Relaxed surfaces of TiSr2O4 (I4/mmm)

Miller indices refer to the conventional cell with roughly a = 3.9 Å, c = 12.6 Å. A slab's termination, or an adsorbate's site, needn't be the most stable one. Unless it was free, the lattice is the bulk crystal's, which may come from another functional.

A (001) slab (8 O, 4 Sr and 2 Ti atoms), relaxed in r2SCAN:
14
Lattice="3.8885 0 0 0 3.8885 0 0 0 25.6668" pbc="T T F"
O 0 0 7.717
Sr 1.944 1.944 7.887
Ti 0 0 9.66
O 1.944 0 9.67
O 0 1.944 9.67
Sr 1.944 1.944 11.528
O 0 0 11.672
O 1.944 1.944 13.995
Sr 0 0 14.139
O 1.944 0 15.997
O 0 1.944 15.997
Ti 1.944 1.944 16.007
Sr 0 0 17.78
O 1.944 1.944 17.95

A (110) slab (16 O, 8 Sr and 4 Ti atoms), relaxed in r2SCAN:
28
Lattice="5.4992 0 0 -2.7496 6.2928 0 0 0 26.3985" pbc="T T F"
O 1.68 0 8.004
Ti 0.256 0 9.069
O -0.154 1.9 9.071
Sr 2.794 1.905 9.112
Sr 0.045 4.388 9.112
O 2.596 4.393 9.071
O 3.924 0 10.303
O 1.207 0 10.623
Ti 2.82 0 11.787
O 2.704 2 11.799
O -0.046 4.292 11.799
Sr -0.004 1.824 11.853
Sr 2.746 4.469 11.853
O 4.174 0 13.093
O 1.425 0 13.306
Sr 2.746 1.824 14.545
Sr -0.004 4.469 14.545
Ti 0.07 0 14.611
O -0.046 2 14.599
O 2.704 4.292 14.599
O 3.957 0 15.776
O 1.174 0 16.096
Ti 3.006 0 17.33
Sr 0.045 1.905 17.287
O 2.596 1.9 17.328
O -0.154 4.393 17.328
Sr 2.794 4.388 17.287
O 4.429 0 18.394
